Relaxed structures from a DFT study of S on Ge's site in free-standing monolayer GeS (puckered)

They can include metastable forms and reference structures, such as a clean host or a free molecule. Learned potentials proposed many of the starting structures, and made any amorphous part.

A slab (Ge49S51, charge -1, net moment 1 μB), relaxed in HSE06:
100
Lattice="17.7165 0 0 0 23.2662 0 0 0 19" pbc="T T F"
S 1.768 3.338 7.963
Ge 3.749 4.755 8.213
Ge 17.504 4.76 8.214
Ge 7.102 23.04 8.241
Ge 14.157 23.035 8.241
Ge 7.051 4.513 8.298
Ge 14.206 4.512 8.296
Ge 10.628 4.579 8.266
Ge 10.629 23.066 8.268
Ge 3.554 9.309 8.373
Ge 7.096 9.308 8.391
Ge 10.629 9.29 8.377
Ge 14.163 9.309 8.392
Ge 17.704 9.31 8.374
Ge 7.074 13.932 8.442
Ge 10.629 13.931 8.445
Ge 14.184 13.934 8.443
Ge 10.628 18.437 8.358
Ge 7.101 18.522 8.408
Ge 14.157 18.524 8.407
Ge 0.005 13.943 8.452
Ge 3.537 13.942 8.452
Ge 0.003 18.611 8.456
Ge 3.541 18.61 8.456
Ge 0.003 0.003 8.566
Ge 3.544 0 8.568
S 5.254 2.949 8.644
S 16.007 2.948 8.642
S 8.864 2.963 8.554
S 12.392 2.963 8.553
S 1.77 7.693 8.604
S 8.855 7.683 8.641
S 12.403 7.683 8.641
S 5.372 21.446 8.56
S 15.887 21.441 8.558
S 8.886 21.463 8.607
S 12.37 21.461 8.607
S 5.323 7.701 8.65
S 15.936 7.702 8.652
S 1.771 12.323 8.734
S 5.301 12.318 8.731
S 8.846 12.318 8.722
S 12.412 12.319 8.722
S 15.958 12.319 8.732
S 8.853 16.843 8.683
S 12.404 16.844 8.683
S 5.291 16.954 8.726
S 15.967 16.956 8.723
S 1.772 21.62 8.698
S 1.772 16.987 8.765
S 1.765 2.024 9.531
S 7.144 0.591 10.513
S 10.627 0.602 10.534
S 14.111 0.589 10.512
S 0.024 5.289 10.517
S 3.519 5.29 10.516
S 7.084 5.292 10.579
S 10.629 5.295 10.564
S 14.175 5.29 10.578
S 10.628 19.165 10.641
S 0.005 9.964 10.682
S 3.537 9.963 10.681
S 7.086 9.973 10.695
S 10.629 9.979 10.679
S 14.172 9.974 10.696
S 0.005 14.646 10.74
S 3.537 14.643 10.74
S 7.068 14.626 10.732
S 10.629 14.594 10.739
S 14.19 14.628 10.732
S 7.12 19.201 10.68
S 14.137 19.201 10.681
S 3.559 19.353 10.724
S 17.7 19.351 10.724
Ge 8.862 2.192 10.836
Ge 12.393 2.191 10.836
S 3.739 0.327 10.874
S 17.516 0.33 10.868
Ge 1.771 6.903 10.866
Ge 5.302 6.869 10.911
Ge 8.856 6.886 10.908
Ge 12.403 6.885 10.908
Ge 15.956 6.867 10.913
Ge 8.879 20.793 10.92
Ge 12.378 20.793 10.921
Ge 5.365 20.966 10.871
Ge 15.893 20.963 10.868
Ge 5.291 2.068 10.979
Ge 15.961 2.067 10.977
Ge 1.771 11.572 11.009
Ge 5.307 11.572 11.007
Ge 8.858 11.584 11.001
Ge 12.4 11.585 11.002
Ge 15.951 11.574 11.007
Ge 8.859 16.23 10.989
Ge 12.398 16.232 10.988
Ge 1.772 16.267 11.037
Ge 5.311 16.263 11.014
Ge 15.948 16.266 11.012
Ge 1.771 20.982 10.991

A slab (Ge49S51, charge -2), relaxed in r2SCAN+rVV10:
100
Lattice="17.6653 0 0 0 23.0312 0 0 0 19" pbc="T T F"
S 1.778 3.296 7.892
Ge 3.758 4.706 8.088
Ge 17.451 4.689 8.114
Ge 10.603 4.542 8.245
Ge 7.033 4.455 8.261
Ge 14.174 4.455 8.287
Ge 3.548 9.244 8.298
Ge 10.602 9.236 8.318
Ge 17.659 9.239 8.303
Ge 7.078 9.263 8.328
Ge 14.133 9.254 8.337
Ge 7.077 22.767 8.296
Ge 10.608 13.849 8.431
Ge 14.162 13.837 8.43
Ge 3.522 13.873 8.449
Ge 7.046 13.868 8.429
Ge 10.611 18.243 8.397
Ge 10.592 22.827 8.386
Ge 14.102 22.822 8.351
S 1.773 7.624 8.514
Ge 0.018 13.86 8.453
Ge 7.091 18.413 8.497
Ge 14.118 18.362 8.484
S 5.236 2.902 8.608
S 8.853 2.926 8.552
S 12.349 2.929 8.573
S 5.32 7.649 8.569
S 8.829 7.63 8.572
S 12.373 7.63 8.578
S 15.892 7.638 8.579
Ge 17.66 18.521 8.579
Ge 3.525 18.559 8.573
S 5.399 21.193 8.634
Ge 3.364 0.243 8.741
S 15.96 2.903 8.658
S 1.774 12.231 8.694
S 5.278 12.241 8.69
S 8.809 12.238 8.671
S 12.396 12.214 8.668
S 15.934 12.22 8.692
S 8.846 16.648 8.675
S 12.383 16.643 8.696
S 8.879 21.229 8.735
S 12.333 21.245 8.729
S 15.807 21.251 8.707
Ge 17.651 0.112 8.78
S 15.943 16.811 8.771
S 5.251 16.858 8.754
S 1.72 21.469 8.827
S 1.766 16.904 8.856
S 1.807 2.077 9.548
S 0.041 5.234 10.427
S 3.512 5.237 10.407
S 7.061 5.26 10.536
S 10.598 5.287 10.534
S 7.135 0.635 10.562
S 10.59 0.636 10.641
S 14.038 0.645 10.613
S 14.138 5.27 10.557
S 0.019 9.862 10.619
S 3.533 9.869 10.614
S 7.064 9.895 10.637
S 10.598 9.909 10.623
S 14.144 9.883 10.646
S 10.606 14.414 10.733
S 3.526 14.514 10.746
S 7.035 14.508 10.727
S 14.169 14.461 10.734
S 10.615 18.908 10.7
Ge 1.778 6.837 10.78
Ge 5.267 6.82 10.833
Ge 15.945 6.82 10.846
S 0.019 14.496 10.755
S 7.14 18.892 10.781
S 14.083 18.926 10.764
S 3.556 19.242 10.85
Ge 8.833 2.235 10.862
Ge 12.336 2.246 10.886
Ge 8.818 6.866 10.851
Ge 12.375 6.872 10.858
Ge 8.828 11.515 10.946
Ge 12.376 11.506 10.946
S 17.626 19.195 10.859
Ge 5.36 20.904 10.945
S 3.802 0.206 11.03
Ge 5.258 2.054 11.004
Ge 1.774 11.47 10.96
Ge 5.286 11.486 10.956
Ge 15.924 11.472 10.962
Ge 8.844 16.099 10.981
Ge 12.369 16.056 11.001
Ge 15.909 16.11 11.046
Ge 5.29 16.156 11.027
Ge 8.844 20.496 11.035
Ge 12.351 20.518 11.026
Ge 15.81 20.811 11.018
S 17.389 0.27 11.088
Ge 15.92 2.076 11.062
Ge 1.769 16.126 11.094
Ge 1.748 20.843 11.108

A slab (Ge49S51, charge -2), relaxed in r2SCAN+rVV10:
100
Lattice="17.6653 0 0 0 23.0312 0 0 0 19" pbc="T T F"
Ge 0.016 4.513 7.791
Ge 17.644 9.178 7.844
Ge 3.516 4.49 7.862
Ge 14.183 4.452 7.912
Ge 10.59 9.128 7.882
Ge 3.528 9.182 7.864
Ge 7.07 9.173 7.893
Ge 14.124 9.153 7.87
Ge 0.004 13.826 7.865
Ge 3.534 13.827 7.893
Ge 7.058 13.816 7.889
Ge 10.587 13.824 7.866
Ge 14.129 13.828 7.853
Ge 10.596 18.399 7.892
Ge 14.133 18.407 7.879
Ge 0.018 18.462 7.939
Ge 10.599 22.905 7.926
Ge 14.136 22.908 7.881
S 1.754 3.015 7.977
Ge 10.534 4.469 7.988
Ge 7.043 18.444 7.954
Ge 3.543 18.48 8.012
Ge 0.013 -0.002 8.09
Ge 6.956 4.396 8.083
S 1.751 7.601 8.146
S 12.358 12.219 8.142
S 15.897 12.218 8.135
S 12.363 16.755 8.128
S 15.881 21.289 8.138
Ge 7.094 0.004 8.187
S 12.35 2.911 8.234
S 15.938 2.874 8.217
S 8.816 7.548 8.219
S 12.362 7.543 8.194
S 5.303 7.601 8.194
S 15.889 7.581 8.182
S 1.769 12.215 8.155
S 5.292 12.207 8.172
S 8.826 12.207 8.162
S 1.784 16.836 8.221
S 5.289 16.818 8.237
S 8.797 16.805 8.178
S 15.928 16.81 8.156
S 8.846 21.288 8.206
S 12.36 21.29 8.172
Ge 3.493 0.132 8.315
S 8.793 2.876 8.408
S 1.813 21.41 8.362
S 5.184 2.871 8.546
S 5.254 21.489 8.458
S 17.652 9.917 10.144
S 14.137 14.505 10.145
S 10.682 0.535 10.224
S 14.134 0.563 10.166
S 14.149 5.231 10.194
S 0.016 5.253 10.159
S 3.492 5.375 10.205
S 3.518 9.907 10.166
S 7.067 9.912 10.182
S 10.601 9.9 10.16
S 14.124 9.913 10.153
S -0.001 14.5 10.161
S 3.527 14.497 10.195
S 7.063 14.487 10.186
S 10.593 14.506 10.158
S 10.614 19.002 10.185
S 14.135 19.022 10.167
S 17.641 19.09 10.235
S 17.618 0.454 10.331
S 7.029 5.307 10.312
S 10.599 5.261 10.256
S 3.531 19.061 10.32
S 7.085 19.074 10.257
Ge 12.362 11.512 10.438
Ge 15.893 11.517 10.433
Ge 12.368 16.126 10.424
Ge 15.9 16.121 10.444
Ge 15.879 20.748 10.446
S 7.24 0.429 10.455
Ge 12.411 2.147 10.51
Ge 16.013 2.093 10.533
Ge 12.399 6.834 10.496
Ge 15.932 6.817 10.488
Ge 1.707 6.901 10.48
Ge 5.248 6.932 10.517
Ge 8.829 6.871 10.532
Ge 1.752 11.508 10.453
Ge 5.286 11.503 10.468
Ge 8.839 11.509 10.457
Ge 1.759 16.111 10.494
Ge 5.299 16.099 10.51
Ge 8.827 16.111 10.467
Ge 12.375 20.613 10.47
Ge 8.873 20.701 10.505
Ge 1.735 20.699 10.619
S 3.621 0.462 10.731
Ge 8.873 2.052 10.693
Ge 5.321 20.645 10.689
Ge 5.021 2.447 10.967
S 2.721 2.275 11.209

A slab (Ge49S51, charge -2), relaxed in r2SCAN+rVV10:
100
Lattice="17.6653 0 0 0 23.0312 0 0 0 19" pbc="T T F"
Ge 14.148 13.73 7.623
Ge 10.613 13.755 7.626
Ge 10.611 18.319 7.557
Ge 14.132 18.351 7.579
Ge 0.018 13.753 7.662
Ge 3.533 13.775 7.68
Ge 7.058 13.776 7.653
Ge 7.098 18.444 7.67
Ge 17.658 18.453 7.681
S 8.841 16.708 7.815
S 12.382 16.687 7.802
S 15.919 16.752 7.846
Ge 3.546 18.557 7.79
S 1.791 16.866 7.941
S 5.283 16.857 7.921
Ge 10.601 9.049 7.976
Ge 3.534 9.116 7.999
Ge 7.107 9.128 7.967
Ge 14.136 9.051 7.984
Ge 17.658 9.092 8.001
S 12.377 12.129 7.978
S 15.923 12.14 8.009
S 1.78 12.153 8.04
S 5.294 12.165 8.029
S 8.829 12.17 7.993
Ge 10.594 23.017 7.996
Ge 14.117 23.016 7.98
Ge 7.098 0.029 8.15
S 5.36 21.365 8.126
S 8.874 21.374 8.097
S 12.355 21.386 8.072
S 15.843 21.368 8.062
Ge 17.636 0.034 8.193
S 1.728 21.384 8.196
Ge 3.537 23.026 8.266
Ge 10.52 4.53 8.395
Ge 14.189 4.523 8.419
S 8.822 7.506 8.447
S 5.339 7.58 8.412
S 1.762 7.549 8.477
S 12.368 7.49 8.451
S 15.91 7.5 8.459
Ge 3.523 4.437 8.567
Ge 6.885 4.403 8.627
S 12.352 2.991 8.654
Ge 0.092 4.469 8.655
S 8.766 2.948 8.811
S 15.937 2.955 8.871
S 5.135 2.891 9.278
S 1.842 2.934 9.414
S 0.013 14.529 9.916
S 7.064 14.54 9.908
S 10.611 14.495 9.885
S 14.145 14.49 9.879
S 3.538 14.552 9.932
S 10.623 18.902 9.858
S 14.113 18.925 9.875
S 7.119 18.96 9.949
S 17.601 18.995 9.98
Ge 12.377 16.113 10.123
Ge 8.852 16.151 10.131
S 3.543 19.091 10.101
S 3.546 10.021 10.217
S 7.088 10.039 10.184
S 10.602 10.012 10.17
S 14.134 10.001 10.182
S 17.662 10.017 10.21
Ge 15.893 16.134 10.152
Ge 1.767 16.166 10.215
Ge 5.312 16.182 10.202
S 14.061 0.417 10.346
Ge 12.37 11.63 10.322
Ge 8.855 11.657 10.336
Ge 8.86 20.522 10.332
Ge 12.356 20.48 10.295
Ge 15.851 20.608 10.321
S 10.639 0.427 10.36
Ge 1.769 11.638 10.38
Ge 15.891 11.635 10.353
Ge 5.316 11.652 10.369
Ge 5.311 20.784 10.436
S 17.562 0.23 10.489
S 7.125 0.311 10.47
Ge 1.706 20.641 10.455
S 3.585 22.922 10.573
S 10.592 5.355 10.653
S 14.125 5.368 10.672
S 3.581 5.624 10.672
Ge 12.357 1.992 10.839
S 7.062 5.461 10.77
S 17.663 5.481 10.794
Ge 8.867 7.022 10.816
Ge 12.354 6.975 10.811
Ge 15.852 7.042 10.827
Ge 1.768 7.151 10.848
Ge 5.355 7.176 10.786
Ge 8.771 1.836 10.97
Ge 15.946 1.78 11.011
Ge 4.443 1.892 11.443
S 2.22 2.837 11.432

A slab (Ge49S51, charge -2), relaxed in HSE06:
100
Lattice="17.7165 0 0 0 23.2662 0 0 0 19" pbc="T T F"
S 1.783 3.306 7.917
Ge 3.766 4.719 8.112
Ge 17.495 4.699 8.148
Ge 7.115 22.919 8.245
Ge 7.043 4.467 8.265
Ge 14.219 4.472 8.304
Ge 10.632 4.563 8.25
Ge 3.556 9.324 8.307
Ge 7.094 9.337 8.329
Ge 10.629 9.318 8.322
Ge 14.172 9.329 8.341
Ge 17.708 9.318 8.313
Ge 14.123 22.999 8.324
Ge 0.017 13.971 8.433
Ge 3.528 13.989 8.429
Ge 7.06 13.994 8.413
Ge 10.637 13.977 8.417
Ge 14.205 13.953 8.413
Ge 10.644 18.372 8.36
Ge 10.618 22.99 8.359
S 1.776 7.707 8.527
Ge 14.154 18.506 8.454
Ge 7.116 18.573 8.474
Ge 3.53 18.741 8.548
S 5.243 2.916 8.63
S 8.875 2.949 8.551
S 12.383 2.953 8.581
S 5.33 7.724 8.576
S 8.854 7.711 8.581
S 12.403 7.711 8.589
S 15.938 7.714 8.589
S 8.872 16.781 8.63
Ge 17.706 18.691 8.553
S 5.429 21.353 8.572
Ge 3.361 0.221 8.694
S 16.003 2.921 8.701
S 1.778 12.344 8.683
S 12.43 12.335 8.651
S 15.981 12.331 8.679
S 5.29 12.361 8.678
S 8.829 12.366 8.655
S 12.424 16.775 8.658
S 5.255 17.03 8.719
S 15.992 16.968 8.739
S 8.911 21.386 8.718
S 12.362 21.414 8.711
S 15.839 21.436 8.668
Ge 17.672 0.087 8.766
S 1.769 17.08 8.83
S 1.704 21.688 8.781
S 1.82 2.033 9.522
S 0.034 5.302 10.445
S 3.522 5.299 10.419
S 7.159 0.588 10.505
S 7.079 5.31 10.527
S 10.624 5.335 10.531
S 10.613 0.606 10.601
S 14.059 0.604 10.585
S 14.173 5.328 10.559
S 0.016 9.968 10.619
S 3.543 9.976 10.613
S 7.083 10.007 10.627
S 10.624 10.024 10.614
S 14.181 9.993 10.639
S 0.02 14.638 10.724
S 10.636 14.552 10.713
S 14.215 14.597 10.709
S 3.532 14.664 10.714
S 7.046 14.662 10.7
S 10.649 19.04 10.662
S 14.121 19.079 10.732
Ge 8.85 2.193 10.84
Ge 1.783 6.902 10.785
Ge 5.287 6.877 10.831
Ge 8.84 6.914 10.847
Ge 15.98 6.885 10.849
S 7.167 19.029 10.757
S 17.673 19.39 10.824
S 3.558 19.455 10.814
Ge 12.361 2.207 10.875
Ge 12.402 6.924 10.858
Ge 1.778 11.579 10.946
Ge 5.301 11.598 10.94
Ge 8.849 11.632 10.925
Ge 12.41 11.623 10.925
Ge 15.967 11.582 10.947
Ge 8.867 16.252 10.937
Ge 5.375 21.11 10.886
S 3.833 0.134 10.977
Ge 5.287 1.99 10.995
Ge 12.406 16.194 10.964
Ge 5.299 16.315 10.986
Ge 15.955 16.252 11.008
Ge 8.873 20.625 11.014
Ge 12.378 20.659 11
Ge 15.836 20.982 10.975
S 17.411 0.223 11.072
Ge 15.937 2.021 11.083
Ge 1.77 16.274 11.058
Ge 1.74 21.054 11.061

A slab (Ge49S51, charge -2), relaxed in HSE06:
100
Lattice="17.7165 0 0 0 23.2662 0 0 0 19" pbc="T T F"
Ge 3.537 4.52 7.849
Ge 17.707 4.542 7.766
Ge 14.156 9.227 7.837
Ge 3.538 9.256 7.834
Ge 17.691 9.253 7.815
Ge 7.079 13.94 7.846
Ge 10.617 13.949 7.821
Ge 0.005 13.95 7.824
Ge 14.172 13.954 7.809
Ge 10.63 18.559 7.85
Ge 14.179 18.571 7.841
S 1.751 3.074 7.946
Ge 14.227 4.44 7.903
Ge 7.09 9.239 7.865
Ge 10.617 9.196 7.851
Ge 3.545 13.95 7.853
Ge 0.025 18.636 7.919
Ge 7.068 18.607 7.92
Ge 10.64 23.085 7.899
Ge 14.182 23.089 7.853
Ge 10.554 4.454 7.985
Ge 3.555 18.649 7.99
Ge 6.975 4.383 8.083
S 1.754 7.68 8.128
S 1.774 12.339 8.115
S 5.308 12.33 8.13
S 8.851 12.331 8.118
S 12.395 12.346 8.099
S 15.945 12.342 8.094
S 12.404 16.914 8.072
S 8.825 16.963 8.127
S 15.984 16.977 8.113
S 12.404 21.466 8.135
S 15.935 21.474 8.108
Ge 0.016 23.224 8.101
S 12.383 2.907 8.238
S 15.988 2.872 8.231
S 8.841 7.618 8.201
S 12.395 7.617 8.173
S 5.314 7.675 8.176
S 15.928 7.663 8.159
S 1.793 17.004 8.186
S 5.305 16.983 8.195
S 8.879 21.472 8.175
Ge 7.133 23.232 8.194
Ge 3.52 0.105 8.377
S 8.814 2.865 8.434
S 1.833 21.614 8.369
S 5.277 21.688 8.442
S 5.188 2.878 8.562
S 14.172 0.515 10.137
S 0.003 5.324 10.122
S 3.529 10.016 10.122
S 7.087 10.019 10.14
S 10.631 10.01 10.115
S 14.161 10.025 10.107
S 17.702 10.025 10.101
S 0.001 14.644 10.113
S 3.54 14.639 10.147
S 7.086 14.63 10.135
S 10.626 14.651 10.105
S 14.181 14.652 10.093
S 10.651 19.159 10.141
S 14.179 19.182 10.128
S 10.728 0.48 10.197
S 10.627 5.306 10.232
S 14.187 5.281 10.165
S 3.496 5.422 10.178
S 7.115 19.24 10.221
S 17.695 19.264 10.214
S 17.641 0.386 10.345
S 7.043 5.359 10.287
S 3.548 19.23 10.295
Ge 1.756 11.617 10.406
Ge 5.303 11.611 10.419
Ge 8.864 11.617 10.408
Ge 12.396 11.623 10.389
Ge 15.937 11.626 10.385
Ge 1.768 16.253 10.448
Ge 8.855 16.256 10.411
Ge 12.406 16.275 10.364
Ge 15.95 16.268 10.393
Ge 12.415 20.772 10.428
Ge 15.922 20.922 10.413
S 7.288 0.365 10.464
Ge 16.044 2.042 10.533
Ge 12.45 2.097 10.497
Ge 8.853 6.916 10.507
Ge 12.431 6.879 10.468
Ge 15.966 6.877 10.458
Ge 1.708 6.957 10.453
Ge 5.256 6.98 10.491
Ge 5.318 16.242 10.46
Ge 8.911 20.867 10.467
Ge 1.747 20.865 10.608
Ge 8.92 1.988 10.702
Ge 5.349 20.811 10.657
S 3.677 0.416 10.787
Ge 5.046 2.434 10.975
S 2.758 2.221 11.234

A slab (Ge49S51), relaxed in r2SCAN+rVV10:
100
Lattice="17.6653 0 0 0 23.0312 0 0 0 19" pbc="T T F"
S 2.562 1.548 7.725
Ge 7.003 18.332 8.299
Ge 10.534 18.355 8.345
Ge 0.055 4.37 8.358
Ge 14.204 4.484 8.432
Ge 0.04 9.131 8.402
Ge 10.654 9.144 8.424
Ge 14.19 9.12 8.405
Ge 3.578 9.154 8.438
Ge 7.118 9.159 8.447
Ge 3.533 13.749 8.406
Ge 7.059 13.732 8.386
Ge 0.008 13.78 8.407
Ge 10.598 13.759 8.383
Ge 14.137 13.788 8.389
Ge 3.505 18.396 8.447
Ge 14.074 18.407 8.424
Ge 14.077 22.869 8.404
Ge 10.575 23.002 8.409
Ge 7.071 0.215 8.498
Ge 10.661 4.567 8.485
Ge 17.645 18.418 8.471
Ge 3.673 4.611 8.592
Ge 7.115 4.588 8.589
S 8.762 16.742 8.649
S 5.123 21.714 8.645
Ge 17.485 22.983 8.577
S 12.399 2.929 8.745
S 1.817 7.538 8.729
S 12.421 7.531 8.733
S 15.959 7.502 8.701
S 5.294 12.13 8.711
S 8.84 12.139 8.694
S 1.765 12.156 8.713
S 12.382 12.169 8.696
S 15.906 12.181 8.702
S 1.752 16.795 8.737
S 5.247 16.75 8.685
S 12.307 16.758 8.668
S 15.88 16.811 8.704
S 15.789 21.208 8.724
S 12.263 21.314 8.689
S 8.723 21.472 8.655
S 15.945 2.847 8.765
S 8.877 2.984 8.837
S 5.352 7.56 8.788
S 8.885 7.552 8.77
S 1.719 21.387 8.866
S 5.371 2.98 8.983
S 1.974 2.941 9.151
Ge 3.304 22.972 9.177
S 0.12 5.134 10.63
S 6.973 19.149 10.561
S 10.484 19.053 10.639
S 14.08 0.539 10.696
S 10.602 0.61 10.73
S 14.203 5.203 10.725
S 14.174 9.849 10.697
S 0.012 9.856 10.696
S 3.543 9.857 10.734
S 7.103 9.875 10.74
S 10.646 9.873 10.715
S 7.046 14.436 10.683
S 3.524 14.454 10.708
S 10.565 14.467 10.679
S 14.112 14.5 10.684
S 17.652 14.486 10.706
S 14.032 19.015 10.734
S 17.603 0.474 10.806
S 7.115 0.663 10.834
S 10.68 5.27 10.783
S 3.529 19.11 10.754
S 17.609 19.053 10.789
S 3.606 5.337 10.858
S 7.144 5.33 10.868
Ge 8.763 20.707 10.932
Ge 12.407 2.178 11.039
Ge 16.009 6.746 10.983
Ge 1.761 6.859 11.03
Ge 12.471 6.851 11.042
Ge 1.767 11.463 11.015
Ge 5.313 11.47 11.022
Ge 8.874 11.486 11.006
Ge 12.415 11.471 10.998
Ge 15.921 11.468 10.999
Ge 1.762 16.068 11.027
Ge 5.292 16.054 10.99
Ge 8.792 16.065 10.962
Ge 12.323 16.096 10.972
Ge 15.877 16.101 11.002
Ge 12.27 20.63 10.997
Ge 15.799 20.685 11.04
Ge 5.257 20.75 10.988
Ge 15.959 2.052 11.101
Ge 8.907 2.246 11.126
Ge 8.941 6.914 11.091
Ge 5.376 6.958 11.116
S 3.517 0.704 11.197
Ge 1.684 20.629 11.182
Ge 5.335 2.243 11.275

A slab (Ge49S51), relaxed in HSE06:
100
Lattice="17.7165 0 0 0 23.2662 0 0 0 19" pbc="T T F"
S 2.578 1.576 7.726
Ge 7.019 18.502 8.207
Ge 0.01 13.909 8.34
Ge 3.545 13.877 8.341
Ge 7.079 13.858 8.316
Ge 10.629 13.888 8.309
Ge 14.181 13.917 8.317
Ge 10.56 18.533 8.258
Ge 0.063 4.383 8.359
Ge 14.265 4.506 8.428
Ge 0.046 9.21 8.363
Ge 3.596 9.236 8.404
Ge 7.145 9.239 8.411
Ge 10.691 9.22 8.382
Ge 14.236 9.198 8.361
Ge 3.509 18.58 8.377
Ge 14.112 18.598 8.35
Ge 17.695 18.611 8.406
Ge 14.111 23.098 8.357
Ge 10.606 23.245 8.361
Ge 7.089 0.243 8.468
Ge 10.701 4.607 8.474
Ge 3.696 4.643 8.588
Ge 7.141 4.63 8.589
S 8.867 12.269 8.632
S 12.42 12.302 8.633
S 15.955 12.312 8.643
S 5.254 16.931 8.611
S 8.785 16.917 8.565
S 12.341 16.942 8.581
S 15.926 17.005 8.631
S 12.29 21.543 8.621
S 8.742 21.726 8.591
S 5.131 21.976 8.596
Ge 17.525 23.224 8.573
S 12.443 2.967 8.738
S 1.83 7.623 8.703
S 8.917 7.633 8.745
S 12.463 7.611 8.704
S 16.01 7.586 8.675
S 1.772 12.286 8.658
S 5.31 12.259 8.655
S 1.752 16.983 8.672
S 15.83 21.436 8.661
S 16.002 2.865 8.788
S 8.908 3.026 8.83
S 5.375 7.643 8.763
S 1.729 21.639 8.834
S 5.398 3.018 8.993
S 2.002 2.965 9.148
Ge 3.315 23.216 9.152
S 10.503 19.252 10.544
S 6.99 19.354 10.459
S 0.126 5.206 10.606
S 0.017 9.973 10.644
S 14.217 9.97 10.639
S 3.534 14.615 10.631
S 7.065 14.597 10.601
S 10.596 14.63 10.592
S 14.151 14.668 10.599
S 17.701 14.65 10.628
S 14.105 0.523 10.655
S 10.632 0.612 10.685
S 14.253 5.273 10.704
S 3.559 9.977 10.687
S 7.128 9.994 10.689
S 10.68 9.993 10.658
S 14.062 19.215 10.654
S 3.541 19.316 10.678
S 17.658 19.265 10.719
S 17.616 0.417 10.818
S 7.143 0.669 10.807
S 10.72 5.34 10.761
S 3.625 5.412 10.84
Ge 8.781 20.907 10.849
S 7.174 5.405 10.855
Ge 8.905 11.607 10.942
Ge 12.454 11.593 10.932
Ge 15.97 11.586 10.937
Ge 5.307 16.214 10.91
Ge 8.817 16.226 10.874
Ge 12.356 16.264 10.879
Ge 15.921 16.268 10.92
Ge 12.292 20.825 10.918
Ge 5.276 20.952 10.917
Ge 12.441 2.17 11.016
Ge 16.063 6.82 10.954
Ge 1.771 6.931 11
Ge 12.516 6.921 11.011
Ge 1.775 11.583 10.957
Ge 5.334 11.592 10.963
Ge 1.765 16.228 10.953
Ge 15.833 20.892 10.971
Ge 15.988 2.015 11.11
Ge 8.941 2.248 11.105
Ge 5.399 7.036 11.089
Ge 8.978 6.988 11.063
Ge 1.692 20.828 11.131
S 3.544 0.685 11.18
Ge 5.357 2.238 11.274

A slab (Ge49S51, charge +2), relaxed in HSE06:
100
Lattice="17.7165 0 0 0 23.2662 0 0 0 19" pbc="T T F"
S 15.9 21.687 7.884
Ge 3.55 23.139 7.892
Ge 13.968 0.093 7.978
Ge 7.014 0.006 8.054
Ge 10.469 0.036 8.05
Ge 0.027 18.395 8.09
Ge 10.651 4.73 8.247
Ge 7.148 4.814 8.204
Ge 3.599 4.873 8.245
Ge 3.57 18.427 8.174
Ge 7.105 18.472 8.212
Ge 10.642 18.588 8.297
Ge 14.196 18.565 8.282
S 12.286 21.695 8.326
S 1.886 3.07 8.397
S 8.855 3.122 8.436
S 5.341 3.215 8.382
Ge 14.281 4.505 8.391
Ge 17.631 4.56 8.404
Ge 10.707 9.231 8.44
Ge 3.533 9.28 8.418
Ge 7.136 9.295 8.409
Ge 3.55 13.839 8.41
Ge 17.709 13.819 8.423
Ge 7.13 13.86 8.425
S 1.777 21.614 8.378
S 5.277 21.625 8.405
S 8.76 21.663 8.413
Ge 0.037 0.016 8.457
S 12.394 3.028 8.481
Ge 14.216 9.191 8.466
Ge 17.696 9.228 8.455
Ge 14.188 13.838 8.46
Ge 10.684 13.857 8.453
S 1.76 16.873 8.608
S 5.341 16.864 8.593
S 16.026 2.771 8.735
S 1.767 7.635 8.711
S 12.455 7.572 8.735
S 5.337 7.685 8.668
S 8.901 7.656 8.697
S 8.911 16.954 8.674
S 15.924 16.968 8.67
S 15.973 7.566 8.768
S 1.774 12.246 8.775
S 12.434 12.249 8.819
S 15.944 12.239 8.803
S 5.341 12.269 8.772
S 8.911 12.272 8.793
S 12.463 17.074 8.802
Ge 16.09 20.999 9.99
S 3.528 0.816 10.203
S 1.868 2.027 10.198
S 13.959 0.559 10.346
S 6.976 0.784 10.341
S 10.5 0.706 10.37
S 3.552 19.257 10.438
S 17.713 19.48 10.359
S 7.064 19.345 10.478
S 10.626 19.496 10.526
S 10.644 5.238 10.596
S 3.573 5.311 10.568
S 7.103 5.312 10.563
S 14.31 19.797 10.588
Ge 12.271 2.271 10.745
Ge 8.772 2.363 10.712
Ge 5.317 2.486 10.654
S 0.052 5.173 10.674
S 14.206 5.153 10.689
S 3.561 9.921 10.735
S 7.116 9.925 10.73
S 0.001 14.626 10.711
S 3.548 14.643 10.695
S 7.117 14.656 10.705
S 10.67 14.675 10.739
Ge 5.282 20.894 10.739
Ge 1.903 20.973 10.7
Ge 12.273 21.272 10.693
S 0.016 9.904 10.765
S 10.667 9.892 10.757
S 14.2 9.879 10.776
S 14.2 14.647 10.754
Ge 8.772 21.027 10.756
S 17.082 22.858 10.806
Ge 15.828 1.855 10.946
Ge 5.346 6.93 10.947
Ge 5.332 16.258 10.942
Ge 12.436 6.801 11.009
Ge 15.974 6.772 11.037
Ge 1.779 6.87 10.981
Ge 8.896 6.883 10.973
Ge 1.774 16.226 10.962
Ge 15.971 16.231 11.016
Ge 8.88 16.276 11.001
Ge 1.783 11.518 11.08
Ge 5.338 11.529 11.069
Ge 8.902 11.512 11.087
Ge 12.436 11.487 11.116
Ge 15.956 11.495 11.107
Ge 12.438 16.239 11.106
